Relaxed surfaces of Nb4N3 (P-31m)

Miller indices refer to the conventional cell with roughly a = 5.2 Å, c = 10.7 Å. A slab's termination, or an adsorbate's site, needn't be the most stable one. Unless it was free, the lattice is the bulk crystal's, which may come from another functional.

A (10-13) slab (36 N and 48 Nb atoms), relaxed in r2SCAN:
84
Lattice="5.1704 0 0 2.5852 17.3679 0 0 0 25.9861" pbc="T T F"
Nb 3.245 2.242 7.609
N 2.621 4.299 7.788
Nb 3.518 6.108 8.045
Nb 1.843 10.335 7.99
N 2.458 16.365 8.216
N 2.568 12.5 8.257
Nb 0.679 0.963 8.375
Nb 6.932 14.404 8.403
N 5.276 6.988 8.573
Nb 0.825 4.858 8.662
N 5.025 2.956 8.814
Nb 4.479 9.057 8.768
N 5.318 11.026 9.089
N 5.118 15.062 9.112
Nb 4.338 13.013 9.178
Nb 5.95 17.118 9.252
N 2.483 1.798 9.465
Nb 1.756 7.799 9.594
Nb 3.402 3.827 9.802
N 2.665 9.883 9.829
Nb 3.428 15.912 10.108
Nb 6.916 11.958 10.184
N 5.075 0.618 10.419
Nb 4.36 6.691 10.614
Nb 0.786 2.648 10.721
N 5.186 8.736 10.839
Nb 4.341 10.775 11.028
Nb 5.949 14.746 11.149
N 5.168 12.759 11.157
N 5.153 16.826 11.33
Nb 3.322 1.507 11.577
Nb 1.682 5.499 11.609
N 2.506 3.517 11.675
N 2.591 7.522 11.69
Nb 1.787 9.585 11.914
N 2.605 11.617 12.111
Nb 3.471 13.596 12.178
N 2.581 15.598 12.185
Nb 0.831 0.278 12.395
Nb 4.239 4.398 12.613
N 5.167 6.386 12.701
Nb 4.28 8.42 12.879
Nb 6.061 12.514 13.107
N 5.174 14.549 13.285
Nb 6.101 16.537 13.373
Nb 1.754 3.289 13.591
N 2.59 5.337 13.801
Nb 1.7 7.339 13.808
N 2.566 9.318 13.875
Nb 3.383 11.35 14.072
N 0.08 0.05 14.311
N 2.58 13.412 14.296
Nb 4.434 2.06 14.409
Nb 3.488 15.436 14.377
N 5.188 4.109 14.656
Nb 4.392 6.188 14.837
N 5.173 8.176 14.829
Nb 5.999 10.16 14.958
N 5.154 12.198 15.147
Nb 1.799 0.919 15.266
Nb 5.981 14.243 15.372
N 2.68 2.949 15.567
Nb 3.425 8.977 15.802
Nb 1.742 5.023 15.878
N 2.505 11.052 16.157
Nb 6.938 17.108 16.184
Nb 3.415 13.136 16.392
N 5.273 1.769 16.522
Nb 4.391 3.817 16.734
Nb 6.003 7.922 16.808
N 5.223 5.872 16.874
N 5.023 9.909 16.897
N 2.73 0.611 17.172
Nb 5.862 11.878 17.218
Nb 4.345 16.077 17.324
N 5.065 13.947 17.413
Nb 1.906 2.604 17.612
Nb 3.409 6.531 17.583
N 2.603 8.435 17.729
N 2.713 4.57 17.77
Nb 6.823 14.827 17.941
Nb 3.328 10.6 17.996
N 2.549 16.635 18.198
Nb 4.511 1.325 18.377

A (11-21) slab (45 N and 60 Nb atoms), relaxed in r2SCAN with the first 40 atoms held:
105
Lattice="8.9553 0 0 -4.4777 11.3084 0 0 0 26.7497" pbc="T T F"
Nb 4.478 10.845 11.074
N 2.985 6.541 11.165
N 5.97 6.541 11.165
Nb 1.464 2.248 11.305
Nb 4.478 2.237 11.257
Nb 7.491 2.248 11.305
Nb 4.478 8.043 11.648
Nb -1.534 8.06 11.718
Nb 1.534 8.06 11.718
N 2.985 3.796 11.81
N 5.97 3.796 11.81
N 0 3.909 11.783
N 0 1.182 12.423
N -1.493 9.876 13.037
N 1.493 9.876 13.037
Nb 2.943 5.613 13.129
Nb 6.012 5.613 13.129
N 4.478 9.764 13.064
Nb 0 5.629 13.199
Nb 1.464 0.116 13.542
Nb 7.491 0.116 13.542
Nb 4.478 0.127 13.59
N -1.493 7.132 13.682
N 1.493 7.132 13.682
Nb 0 2.828 13.773
Nb 3.014 2.839 13.822
Nb 5.942 2.839 13.822
Nb 0 8.634 14.165
Nb -2.943 8.651 14.235
Nb 2.943 8.651 14.235
N -1.493 4.387 14.326
N 1.493 4.387 14.326
N 4.478 4.5 14.3
N 4.478 1.773 14.94
Nb -1.534 6.204 15.645
Nb 1.534 6.204 15.645
N 0 10.355 15.58
N -2.985 10.467 15.554
N 2.985 10.467 15.554
Nb 4.478 6.22 15.716
N 4.478 11.29 7.554
N -1.485 8.715 8.243
N 1.485 8.715 8.243
Nb 0 4.419 8.304
Nb 2.996 4.404 8.271
Nb 5.959 4.404 8.271
N 4.478 8.568 8.328
N -1.53 5.898 8.54
N 1.53 5.898 8.54
Nb -3.042 10.137 8.483
Nb 3.042 10.137 8.483
Nb 0 10.158 8.611
Nb 0 1.54 8.699
Nb 2.896 1.606 8.973
Nb 6.059 1.606 8.973
Nb 0 7.411 9.014
Nb -2.903 7.435 9.172
Nb 2.903 7.435 9.172
N 1.484 3.233 9.308
N 7.471 3.233 9.308
N 4.478 3.251 9.292
N 4.478 0.555 9.877
N 0 9.171 10.549
N -2.991 9.281 10.524
N 2.991 9.281 10.524
Nb -1.516 5.02 10.625
Nb 1.516 5.02 10.625
Nb 4.478 5.015 10.685
Nb -1.464 10.828 11.021
Nb 1.464 10.828 11.021
Nb 3.003 0.685 16.015
Nb 5.953 0.685 16.015
Nb 0 0.731 16.102
N -2.994 7.716 16.224
N 2.994 7.716 16.224
Nb 1.466 3.429 16.353
Nb 4.478 3.38 16.352
Nb 7.49 3.429 16.353
Nb -1.52 9.241 16.741
Nb 1.52 9.241 16.741
Nb 4.478 9.247 16.68
N 0 5.092 16.813
N 2.996 4.962 16.862
N 5.959 4.962 16.862
N 0 2.397 17.513
N -1.491 11.047 18.021
N 1.491 11.047 18.021
N 4.478 11.013 18.041
Nb 2.915 6.834 18.216
Nb 6.04 6.834 18.216
Nb 1.612 1.383 18.417
Nb 7.343 1.383 18.417
Nb 0 6.878 18.357
Nb 4.478 1.45 18.504
Nb 0 4.117 18.751
N -1.536 8.391 18.826
N 1.536 8.391 18.826
Nb 2.982 4.152 18.85
Nb 5.973 4.152 18.85
Nb 0 9.89 19.046
N -1.477 5.567 19.114
N 1.477 5.567 19.114
N 4.478 5.623 19.091
Nb -2.996 9.897 19.095
Nb 2.996 9.897 19.095

A (11-20) slab (36 N and 48 Nb atoms), relaxed in r2SCAN:
84
Lattice="8.9553 0 0 0 11.009 0 0 0 24.3252" pbc="T T F"
Nb 0 1.31 7.481
Nb 0 4.084 7.65
Nb 2.992 4.053 7.592
Nb 5.963 4.053 7.592
Nb 2.889 1.255 7.695
Nb 6.066 1.255 7.695
N 4.478 10.952 8.108
N 1.525 5.474 8.18
N 7.43 5.474 8.18
N 1.481 2.716 8.424
N 4.478 2.708 8.386
N 7.474 2.716 8.424
N 4.478 8.137 8.52
N 1.478 8.299 8.49
N 7.478 8.299 8.49
Nb 0 6.872 8.977
Nb 3.03 9.62 8.999
Nb 5.925 9.62 8.999
Nb 0 9.721 9.037
Nb 2.896 6.836 9.114
Nb 6.059 6.836 9.114
Nb 4.478 1.226 10.034
Nb 1.517 4.161 10.047
Nb 7.438 4.161 10.047
Nb 1.48 1.303 10.08
Nb 7.476 1.303 10.08
Nb 4.478 4.107 10.086
N 0 8.192 10.837
N 2.983 8.317 10.844
N 5.973 8.317 10.844
N 0 10.982 10.811
N 2.985 2.673 10.934
N 5.971 2.673 10.934
N 0 2.805 10.927
N 3.002 5.509 10.85
N 5.953 5.509 10.85
Nb 4.478 6.863 11.646
Nb 1.469 9.709 11.636
Nb 7.487 9.709 11.636
Nb 1.524 6.84 11.707
Nb 7.431 6.84 11.707
Nb 4.478 9.731 11.724
Nb 0 1.278 12.601
Nb 2.954 4.169 12.619
Nb 6.002 4.169 12.619
Nb 3.009 1.3 12.689
Nb 5.946 1.3 12.689
Nb 0 4.146 12.679
N 4.478 8.204 13.398
N 1.493 8.336 13.391
N 7.462 8.336 13.391
N 4.478 0.027 13.514
N 1.495 2.692 13.482
N 7.46 2.692 13.482
N 4.478 2.817 13.488
N 1.475 5.5 13.475
N 7.48 5.5 13.475
Nb 0 6.902 14.239
Nb 2.998 9.706 14.246
Nb 5.957 9.706 14.246
Nb 2.96 6.848 14.278
Nb 5.995 6.848 14.278
Nb 0 9.783 14.291
Nb 1.582 4.173 15.212
Nb 7.374 4.173 15.212
Nb 4.478 1.288 15.288
Nb 1.447 1.389 15.327
Nb 7.508 1.389 15.327
Nb 4.478 4.137 15.349
N 3 2.71 15.835
N 5.955 2.71 15.835
N 0 2.872 15.805
N 0 8.301 15.94
N 2.997 8.293 15.901
N 5.959 8.293 15.901
N 2.952 5.535 16.145
N 6.003 5.535 16.145
N 0 0.057 16.217
Nb 1.588 9.754 16.63
Nb 7.367 9.754 16.63
Nb 4.478 6.925 16.676
Nb 1.486 6.956 16.733
Nb 7.47 6.956 16.733
Nb 4.478 9.699 16.844

A (11-23) slab (45 N and 60 Nb atoms), relaxed in r2SCAN with the first 42 atoms held:
105
Lattice="8.9553 0 0 -4.4777 13.4665 0 0 0 24.8468" pbc="T T F"
Nb 0 10.541 10.446
Nb -2.943 10.582 10.505
Nb 2.943 10.582 10.505
Nb 2.943 7.351 10.615
Nb 6.012 7.351 10.615
N -1.493 8.967 10.56
N 1.493 8.967 10.56
Nb 0 7.392 10.674
Nb 3.014 0.918 10.939
Nb 5.942 0.918 10.939
Nb 0 0.947 10.98
N -2.985 12.76 11.05
N 2.985 12.76 11.05
N 0 12.665 11.117
N 0 2.978 11.617
N 4.478 6.756 12.117
N -1.493 6.662 12.184
N 1.493 6.662 12.184
Nb 0 5.009 12.254
Nb 3.014 5.037 12.294
Nb 5.942 5.037 12.294
Nb 4.478 12.03 12.56
Nb -1.534 12.071 12.619
Nb 1.534 12.071 12.619
Nb -1.534 8.84 12.728
Nb 1.534 8.84 12.728
N -2.985 10.455 12.674
N 2.985 10.455 12.674
Nb 4.478 8.881 12.787
Nb 1.464 2.407 13.053
Nb 4.478 2.436 13.093
Nb 7.491 2.407 13.053
N 0 0.688 13.23
N 2.985 0.782 13.163
N 5.97 0.782 13.163
N 4.478 4.467 13.73
N 0 8.245 14.231
N 2.985 8.151 14.297
N 5.97 8.151 14.297
Nb -1.464 6.526 14.408
Nb 1.464 6.526 14.408
Nb 4.478 6.497 14.367
N 0 0.242 7.649
Nb 0 2.14 7.98
N 4.478 3.762 8.009
N 1.503 3.737 8.062
N 7.453 3.737 8.062
Nb 2.953 2.313 8.228
Nb 6.002 2.313 8.228
N 2.914 7.411 8.337
N 6.041 7.411 8.337
Nb -1.47 5.777 8.524
Nb 1.47 5.777 8.524
Nb -1.454 9.079 8.484
Nb 1.454 9.079 8.484
Nb 4.478 5.896 8.614
Nb 4.478 8.974 8.7
Nb -3.024 12.869 8.838
Nb 3.024 12.869 8.838
Nb 0 12.877 8.91
N -1.502 11.199 8.955
N 1.502 11.199 8.955
N 4.478 11.1 9.065
N 4.478 1.474 9.458
N 0 5.283 10.043
N 2.975 5.211 10.096
N 5.98 5.211 10.096
Nb 4.478 3.537 10.193
Nb 1.481 3.558 10.227
Nb 7.474 3.558 10.227
Nb 4.478 0.068 14.672
Nb 1.528 0.084 14.777
Nb 7.428 0.084 14.777
Nb -2.941 10.343 14.827
Nb 2.941 10.343 14.827
Nb 0 10.361 14.832
N -1.481 11.968 14.785
N 1.481 11.968 14.785
Nb 2.997 3.888 15.12
Nb 5.958 3.888 15.12
Nb 0 3.924 15.177
N 1.496 2.235 15.263
N 4.478 2.17 15.308
N 7.46 2.235 15.263
N 0 5.991 15.915
N 4.478 9.804 16.291
Nb 0 8.06 16.441
N -1.479 9.74 16.369
N 1.479 9.74 16.369
Nb 3.021 8.068 16.462
Nb 5.934 8.068 16.462
Nb 4.478 11.946 16.683
Nb 0 1.578 16.761
Nb 3.002 1.684 16.838
Nb 5.954 1.684 16.838
Nb -1.435 11.822 16.857
Nb 1.435 11.822 16.857
N 1.559 0.036 17.033
N 7.396 0.036 17.033
Nb -1.553 5.172 17.139
Nb 1.553 5.172 17.139
Nb 4.478 5.372 17.182
N 0 3.681 17.334
N 3.015 3.719 17.28
N 5.941 3.719 17.28

A (10-11) slab (27 N and 36 Nb atoms), relaxed in r2SCAN with the first 24 atoms held:
63
Lattice="5.1704 0 0 2.5852 11.8848 0 0 0 27.034" pbc="T T F"
N 5.17 0.238 11.349
Nb 3.43 7.864 11.259
Nb 5.984 4.665 11.538
Nb 1.699 1.581 11.94
N 2.585 5.916 12.047
Nb 6.91 10.26 12.233
N 5.17 2.85 12.411
Nb 6.065 7.313 12.615
N 5.17 11.561 12.731
Nb 3.471 4.087 12.959
N 2.585 8.511 13.102
Nb 4.285 1.05 13.245
N 5.17 5.461 13.473
Nb 4.276 9.709 13.589
N 2.585 2.287 13.793
Nb 3.43 6.761 13.971
N 2.585 11.105 14.157
Nb 0.886 3.556 14.264
Nb 1.772 0.472 14.666
N 2.585 4.899 14.855
Nb 6.91 9.157 14.945
Nb 6.016 6.177 15.406
N 5.17 10.436 15.496
Nb 3.399 2.978 15.685
Nb 3.556 6.324 7.596
Nb 4.156 3.209 8.004
N 5.045 7.529 8.081
Nb 1.637 0.124 8.235
N 2.529 4.581 8.223
N 5.235 1.456 8.631
Nb 3.568 9.035 8.63
Nb 6.013 5.771 8.831
N 5.241 10.295 8.811
Nb 1.717 2.781 9.188
N 2.573 7.14 9.291
Nb 6.904 11.426 9.406
N 5.133 4.004 9.65
Nb 6.055 8.495 9.717
N 2.575 0.908 10.007
Nb 3.435 5.244 10.158
Nb 4.343 2.161 10.544
N 5.195 6.588 10.739
Nb 4.343 10.858 10.774
Nb 6.888 11.782 16.082
N 5.197 4.23 16.188
Nb 4.358 8.562 16.351
N 2.591 1.14 16.562
Nb 3.469 5.613 16.777
N 2.569 9.904 16.866
Nb 0.897 2.363 17.155
N 5.167 6.806 17.333
Nb 4.322 11.235 17.393
N 2.555 3.735 17.647
Nb 6.886 8.024 17.662
N 5.222 0.468 18.022
Nb 5.971 5.005 18.113
N 5.215 9.386 18.172
Nb 3.632 1.845 18.302
Nb 6.876 10.597 18.708
N 5.02 3.276 18.855
Nb 4.086 7.733 18.978
Nb 3.518 4.515 19.348
N 2.565 8.853 19.432

A (10-12) slab (27 N and 36 Nb atoms), relaxed in r2SCAN with the first 24 atoms held:
63
Lattice="5.1704 0 0 0 14.1914 0 0 0 24.9286" pbc="T T F"
N 0 0.503 10.592
Nb 4.285 12.729 10.864
Nb 3.43 5.635 10.955
N 2.585 3.542 11.14
N 0 10.713 11.201
Nb 4.325 8.62 11.386
Nb 3.471 1.525 11.477
N 2.585 13.752 11.749
Nb 0.895 4.711 12.091
Nb 1.772 11.761 12.054
N 2.585 9.682 12.286
N 0 2.69 12.371
Nb 0.886 0.636 12.57
Nb 1.74 7.642 12.588
N 2.585 5.715 12.907
Nb 3.43 3.787 13.227
Nb 4.285 10.793 13.244
N 0 8.74 13.444
N 2.585 1.748 13.528
Nb 4.276 6.718 13.723
Nb 3.399 13.86 13.761
N 2.585 11.868 14.065
Nb 1.699 9.904 14.337
Nb 0.845 2.809 14.429
N 0.221 6.571 7.627
Nb 1.638 1.46 7.661
Nb 1.2 8.404 7.683
N 2.561 13.85 7.791
Nb 1.748 11.675 8.009
Nb 0.84 4.49 8.081
N 5.071 2.508 8.167
Nb 4.32 0.433 8.626
Nb 3.609 7.289 8.556
N 0.069 12.522 8.911
N 2.538 5.458 9.007
Nb 4.358 10.519 9.044
Nb 3.379 3.422 9.064
N 5.142 8.571 9.367
Nb 0.879 6.622 9.807
Nb 1.695 13.709 9.792
N 2.583 11.589 9.902
N 0.013 4.568 10.042
Nb 1.695 9.565 10.236
Nb 0.787 2.511 10.255
N 5.161 0.739 14.633
N 2.606 7.879 14.692
Nb 1.713 5.762 14.823
Nb 0.847 12.901 14.865
N 5.124 10.891 15.243
Nb 3.373 1.915 15.606
N 0.079 6.843 15.656
Nb 4.412 8.884 15.662
N 2.516 14.077 15.736
Nb 3.441 12.126 16.04
Nb 4.292 4.893 16.065
N 5.046 2.819 16.508
Nb 0.825 0.873 16.584
Nb 1.728 7.853 16.65
N 2.527 5.669 16.861
N 0.052 12.959 16.93
Nb 1.581 3.899 16.99
Nb 0.913 11.133 17.097
N 0.443 9.147 17.39

A (20-21) slab (45 N and 60 Nb atoms), relaxed in r2SCAN:
105
Lattice="5.1704 0 0 2.5852 22.4687 0 0 0 25.9092" pbc="T T F"
Nb 1.57 0.749 7.57
N 5.257 2.012 7.832
Nb 3.573 17.525 7.925
Nb 1.595 3.593 8.143
Nb 4.256 11.809 8.242
N 5.078 18.777 8.183
N 5.153 4.781 8.255
N 5.246 21.645 8.441
N 2.71 13.078 8.538
Nb 3.603 20.359 8.451
Nb 3.616 6.043 8.579
Nb 4.116 14.572 8.809
Nb 4.314 0.361 8.867
N 5.106 7.473 8.945
N 2.519 15.951 8.865
N 2.553 1.841 9.126
Nb 3.766 8.987 9.18
Nb 6.022 17.189 9.26
Nb 4.292 3.182 9.355
N 2.606 18.626 9.463
Nb 1.781 11.509 9.572
Nb 6.087 20.022 9.608
N 5.184 12.84 9.814
Nb 0.88 5.806 9.897
Nb 1.673 14.279 10.038
N 2.617 7.142 10.158
Nb 1.758 0.069 10.279
N 5.159 15.602 10.401
Nb 6.092 8.584 10.495
N 5.132 1.428 10.606
N 2.598 9.887 10.691
Nb 3.452 16.923 10.657
Nb 1.657 2.864 10.9
Nb 4.288 11.171 11.027
N 5.212 18.335 10.975
N 5.163 4.2 11.129
N 2.553 12.639 11.325
Nb 3.485 19.705 11.25
Nb 3.503 5.518 11.424
Nb 4.343 13.965 11.577
N 5.208 6.969 11.722
Nb 6.899 22.24 11.778
Nb 3.423 8.315 11.919
N 2.586 1.135 12.043
Nb 5.987 16.607 12.132
Nb 4.276 2.589 12.275
N 2.586 17.943 12.4
Nb 1.752 10.844 12.453
N 2.585 3.908 12.577
Nb 6.077 19.428 12.655
Nb 0.894 5.236 12.833
N 5.171 12.233 12.766
N 2.585 20.684 12.955
N 2.584 6.666 13.143
Nb 1.691 13.664 13.077
N 5.17 14.992 13.332
Nb 4.263 21.94 13.255
N 5.169 0.956 13.51
Nb 6.003 8.055 13.456
Nb 3.48 16.31 13.634
Nb 1.768 2.292 13.778
N 5.17 17.764 13.866
Nb 4.333 10.585 13.99
Nb 3.441 19.128 14.132
N 2.548 11.93 14.187
Nb 3.413 4.934 14.332
Nb 4.253 13.381 14.485
N 5.203 6.26 14.584
Nb 6.856 21.663 14.659
N 2.593 14.699 14.78
N 2.544 0.565 14.934
Nb 3.467 7.729 14.882
Nb 6.099 16.035 15.009
N 5.158 9.013 15.218
Nb 4.304 1.976 15.252
N 2.624 17.472 15.303
Nb 1.664 10.316 15.415
N 2.597 3.297 15.509
Nb 5.998 18.83 15.63
N 5.139 11.757 15.751
Nb 0.912 4.621 15.872
Nb 1.706 13.093 16.012
N 2.572 6.059 16.095
Nb 5.975 7.39 16.337
Nb 4.254 21.346 16.301
N 5.149 0.274 16.446
Nb 1.734 1.71 16.649
Nb 3.463 15.718 16.554
Nb 3.99 9.912 16.729
N 5.202 17.058 16.783
N 5.237 2.948 17.044
N 2.649 11.426 16.964
Nb 3.441 18.538 17.042
Nb 3.639 4.327 17.1
Nb 4.14 12.856 17.33
N 5.046 5.821 17.371
N 5.095 19.723 17.468
Nb 6.737 21.009 17.458
N 2.678 0.123 17.726
Nb 3.499 7.09 17.667
N 2.603 14.118 17.654
Nb 6.16 15.306 17.766
Nb 4.183 1.375 17.984
N 2.498 16.888 18.077
Nb 6.185 18.15 18.339

A (0001) slab (18 N and 24 Nb atoms), relaxed in r2SCAN with the first 18 atoms held:
42
Lattice="5.1704 0 0 0 8.9553 0 0 0 25.789" pbc="T T F"
Nb 3.399 0 11.562
Nb 0.886 1.534 11.562
Nb 3.471 2.943 11.562
Nb 0.814 4.478 11.562
Nb 3.471 6.012 11.562
Nb 0.886 7.421 11.562
N 0 0 12.913
N 2.585 4.478 12.913
N 2.585 1.493 13.028
N 0 2.985 13.028
N 0 5.97 13.028
N 2.585 7.463 13.028
Nb 3.48 0 14.42
Nb 0.845 1.464 14.42
Nb 3.43 3.014 14.42
Nb 0.895 4.478 14.42
Nb 3.43 5.942 14.42
Nb 0.845 7.491 14.42
N 0.02 5.974 7.761
N 2.578 4.398 7.939
N 0.051 0.047 7.969
Nb 4.326 4.513 8.828
Nb 4.329 7.436 8.846
Nb 1.687 5.946 8.85
Nb 1.723 0.014 8.994
Nb 4.325 1.47 8.958
Nb 1.742 2.995 8.976
N 5.159 3.005 10.25
N 2.599 7.437 10.241
N 2.594 1.495 10.275
N 5.17 5.969 10.301
N 0 0.012 15.705
N 2.579 4.475 15.689
Nb 4.311 4.498 16.924
Nb 1.655 5.984 16.888
Nb 4.259 7.444 16.901
Nb 4.322 1.533 16.996
Nb 1.73 2.988 17.011
Nb 1.736 8.943 17.015
N 2.608 1.48 17.931
N 0.014 3.082 17.932
N 2.575 7.385 17.908

A (10-11) slab (27 N and 36 Nb atoms), relaxed in r2SCAN:
63
Lattice="5.1704 0 0 2.5852 11.8848 0 0 0 27.864" pbc="T T F"
N 5.229 6.518 7.64
Nb 3.642 7.477 8.059
Nb 6.024 4.717 8.374
Nb 1.553 1.556 8.813
N 2.527 5.946 8.911
N 5.106 2.945 9.032
Nb 6.774 10.381 9.016
N 5.216 11.687 9.443
Nb 6.017 7.316 9.45
N 2.583 8.574 9.636
Nb 3.411 4.1 9.669
Nb 4.291 1.11 9.994
N 5.165 5.417 10.199
Nb 4.273 9.776 10.16
N 2.53 2.323 10.471
Nb 3.369 6.782 10.729
N 2.566 11.142 10.805
Nb 0.831 3.551 10.98
Nb 1.751 0.484 11.367
N 2.576 4.884 11.597
Nb 6.931 9.216 11.57
Nb 6.005 6.146 12.13
N 5.155 10.448 12.142
Nb 3.379 2.967 12.37
Nb 6.864 11.791 12.771
N 5.147 4.218 12.914
Nb 4.357 8.588 12.995
N 2.575 1.167 13.248
Nb 3.464 5.609 13.501
N 2.6 9.881 13.519
Nb 0.881 2.397 13.807
N 5.17 6.824 13.932
Nb 4.289 11.25 14.057
N 2.57 3.767 14.345
Nb 6.877 8.039 14.363
N 5.18 0.595 14.616
Nb 5.984 5.059 14.869
N 5.194 9.429 14.95
Nb 3.477 1.857 15.093
Nb 6.962 10.681 15.494
N 5.186 3.2 15.722
Nb 4.336 7.501 15.734
Nb 3.41 4.431 16.294
N 2.594 8.764 16.267
Nb 0.835 1.278 16.497
Nb 4.339 10.097 16.884
N 2.604 2.505 17.059
Nb 1.801 6.866 17.135
N 2.64 11.324 17.393
Nb 0.897 3.871 17.704
N 5.176 8.231 17.665
Nb 3.465 0.653 17.87
N 2.588 5.074 18.228
Nb 6.93 9.548 18.195
N 5.125 1.96 18.421
Nb 4.324 6.331 18.414
Nb 3.567 3.266 18.848
N 5.234 10.703 18.832
N 2.643 7.702 18.953
Nb 1.032 0.207 19.051
Nb 4.317 8.93 19.49
Nb 1.528 6.17 19.805
N 5.111 7.13 20.224

A (10-12) slab (27 N and 36 Nb atoms), relaxed in r2SCAN:
63
Lattice="5.1704 0 0 0 14.1914 0 0 0 25.1391" pbc="T T F"
N 0.055 2.178 7.587
Nb 4.494 0.331 7.651
Nb 3.418 7.011 7.905
N 2.261 5.226 8.003
Nb 1.665 3.124 8.305
N 2.695 1.263 8.601
N 4.995 8.28 8.682
Nb 0.812 10.319 8.657
Nb 1.8 13.406 8.731
Nb 0.722 6.254 8.888
N 2.57 11.37 8.944
Nb 4.348 2.328 9.504
Nb 3.357 9.413 9.521
N 0.044 0.237 9.612
N 2.54 7.345 9.791
Nb 4.283 12.378 9.761
Nb 3.353 5.318 9.986
N 2.596 3.345 10.269
Nb 1.756 1.377 10.581
Nb 0.833 8.411 10.639
N 2.584 13.545 10.803
N 5.128 6.346 10.908
Nb 1.727 11.516 10.977
Nb 0.878 4.346 11.194
N 0.018 2.396 11.468
Nb 4.356 0.385 11.687
Nb 3.459 7.474 11.876
N 5.162 12.521 11.851
N 2.563 5.493 12.086
Nb 4.319 10.481 12.137
Nb 3.479 3.45 12.268
N 0 8.54 12.57
Nb 1.692 13.63 12.871
Nb 0.851 6.599 13.002
N 2.607 11.587 13.053
N 0.008 4.56 13.288
Nb 1.711 9.607 13.263
Nb 0.815 2.504 13.452
N 5.153 0.493 13.671
Nb 4.293 12.735 13.945
Nb 3.443 5.565 14.162
N 0.043 10.735 14.232
N 2.586 3.536 14.336
Nb 4.337 8.669 14.5
Nb 3.414 1.512 14.559
N 2.574 13.735 14.87
Nb 1.817 11.762 15.153
N 2.631 9.735 15.348
Nb 0.887 4.702 15.378
N 5.126 2.652 15.527
Nb 0.822 0.561 15.635
Nb 1.813 7.668 15.618
N 2.601 5.71 16.196
Nb 4.448 10.827 16.251
Nb 3.37 3.674 16.408
N 2.475 1.626 16.538
Nb 4.358 6.762 16.482
N 0.176 8.801 16.457
Nb 3.506 13.956 16.834
N 2.909 11.854 17.136
Nb 1.752 10.07 17.234
Nb 0.676 2.558 17.488
N 5.115 0.711 17.552

A (10-10) slab (27 N and 36 Nb atoms), relaxed in r2SCAN with the first 21 atoms held:
63
Lattice="5.1704 0 0 0 11.009 0 0 0 26.7491" pbc="T T F"
Nb 1.74 1.293 11.868
N 0 2.685 11.896
Nb 1.699 4.152 11.938
N 0 5.504 11.896
Nb 3.471 6.857 11.938
N 0 8.324 11.896
Nb 3.43 9.716 11.868
Nb 4.285 4.152 13.347
Nb 0.886 6.857 13.347
Nb 4.325 1.293 13.418
N 2.585 2.685 13.389
N 2.585 5.504 13.389
N 2.585 8.324 13.389
Nb 0.845 9.716 13.418
N 0 0 14.881
Nb 1.69 1.293 14.881
N 0 2.801 14.881
Nb 1.772 4.152 14.881
Nb 3.399 6.857 14.881
N 0 8.208 14.881
Nb 3.48 9.716 14.881
N 2.585 5.504 7.435
Nb 4.192 1.269 7.549
Nb 0.978 9.74 7.549
N 2.688 2.623 7.6
Nb 4.074 4.166 7.589
Nb 1.097 6.843 7.589
N 2.482 8.386 7.6
Nb 1.663 4.113 8.842
Nb 3.508 6.896 8.842
Nb 1.709 1.244 8.899
N 5.151 2.654 8.862
N 0 5.504 8.906
N 0.02 8.355 8.862
Nb 3.461 9.765 8.899
N 2.585 0 10.373
Nb 4.267 1.308 10.425
N 2.555 2.801 10.435
Nb 4.336 4.149 10.409
Nb 0.834 6.86 10.409
N 2.615 8.208 10.435
Nb 0.904 9.701 10.425
Nb 4.265 1.309 16.334
N 2.563 2.702 16.331
N 2.607 8.307 16.331
Nb 0.906 9.7 16.334
Nb 4.308 4.159 16.383
N 2.585 5.504 16.374
Nb 0.863 6.85 16.383
Nb 1.711 4.189 17.813
Nb 3.46 6.82 17.813
N 5.151 2.739 17.903
N 0 5.504 17.871
N 0.02 8.27 17.903
Nb 1.685 1.33 17.979
Nb 3.485 9.679 17.979
Nb 4.177 1.187 19.173
N 2.686 2.826 19.158
Nb 4.143 4.096 19.22
Nb 1.027 6.913 19.22
N 2.485 8.183 19.158
Nb 0.993 9.822 19.173
N 2.585 0 19.386
